Relaxed crystal structures

BaSmCuFeO5 (P4mm), relaxed in r2SCAN+U:
{"group": "P4mm", "cell": {"a": 3.892, "c": 7.797}, "sites": [["Ba", "1a", 0, 0, 0], ["Sm", "1a", 0, 0, 0.4702], ["Cu", "1b", 0.5, 0.5, 0.2547], ["Fe", "1b", 0.5, 0.5, 0.7192], ["O", "1b", 0.5, 0.5, 0.9561], ["O", "2c", 0.5, 0, 0.278], ["O", "2c", 0.5, 0, 0.6553]]}

FeTiO3 (Cc), relaxed in r2SCANh:
{"group": "Cc", "cell": {"a": 8.755, "b": 5.12, "c": 5.436, "beta": 122.17}, "sites": [["Fe", "4a", 0, 0.2426, 0], ["Ti", "4a", 0.2028, 0.242, 0.6313], ["O", "4a", 0.1188, 0.4333, 0.8257], ["O", "4a", 0.2508, 0.0708, 0.327], ["O", "4a", 0.4411, 0.3724, 0.81]]}

LuFeO3 (R3c), relaxed in r2SCAN:
{"group": "R3c", "cell": {"a": 5.353, "c": 13.9}, "sites": [["Lu", "6a", 0, 0, 0.283], ["Fe", "6a", 0, 0, 0.0025], ["O", "18b", 0.0623, 0.3496, 0.0671]]}

FeSbO3 (Ima2), relaxed in r2SCAN:
{"group": "Ima2", "cell": {"a": 7.434, "b": 5.846, "c": 6.014}, "sites": [["Sb", "4b", 0.25, 0.5346, 0.1], ["Fe", "4a", 0, 0, 0.0163], ["O", "4b", 0.25, 0.0486, 0.9265], ["O", "8c", 0.955, 0.2609, 0.1995]]}

LaBiFe2O6 (Cm), relaxed in r2SCAN:
{"group": "Cm", "cell": {"a": 8, "b": 7.809, "c": 5.652, "beta": 135.55}, "sites": [["Bi", "2a", 0.51, 0, 0.585], ["La", "2a", 1.0056, 0, 0.5207], ["Fe", "4b", 0.0167, 0.2419, 0.0166], ["O", "2a", 0.0859, 0, 0.0368], ["O", "2a", 0.4464, 0, 0.9075], ["O", "4b", 0.2873, 0.2691, 0.5022], ["O", "4b", 0.7697, 0.1977, 0.9996]]}

LaBiFe2O6 (Imm2), relaxed in r2SCAN+U:
{"group": "Imm2", "cell": {"a": 5.538, "b": 7.785, "c": 5.636}, "sites": [["La", "2a", 0, 0, 0], ["Bi", "2b", 0, 0.5, 0.0417], ["Fe", "4d", 0, 0.2494, 0.5028], ["O", "2a", 0, 0, 0.4114], ["O", "2b", 0, 0.5, 0.5799], ["O", "8e", 0.2429, 0.3025, 0.2405]]}

AcBiFe2O6 (Cm), relaxed in r2SCAN:
{"group": "Cm", "cell": {"a": 8.117, "b": 7.796, "c": 5.773, "beta": 135.83}, "sites": [["Bi", "2a", 0.51, 0, 0.585], ["Ac", "2a", 0.0169, 0, 0.5144], ["Fe", "4b", 0.0188, 0.2406, 0.0078], ["O", "2a", 0.0593, 0, -0.0144], ["O", "2a", 0.4917, 0, 0.9542], ["O", "4b", 0.2847, 0.2396, 0.4914], ["O", "4b", 0.7684, 0.2082, 0.9802]]}

AcBiFe2O6 (Imm2), relaxed in r2SCAN+U:
{"group": "Imm2", "cell": {"a": 5.644, "b": 7.848, "c": 5.771}, "sites": [["Bi", "2a", 0, 0, 0], ["Fe", "4d", 0, 0.2586, 0.4095], ["Ac", "2b", 0, 0.5, 0.9163], ["O", "2a", 0, 0, 0.3975], ["O", "2b", 0, 0.5, 0.3405], ["O", "8e", 0.2435, 0.2172, 0.1378]]}
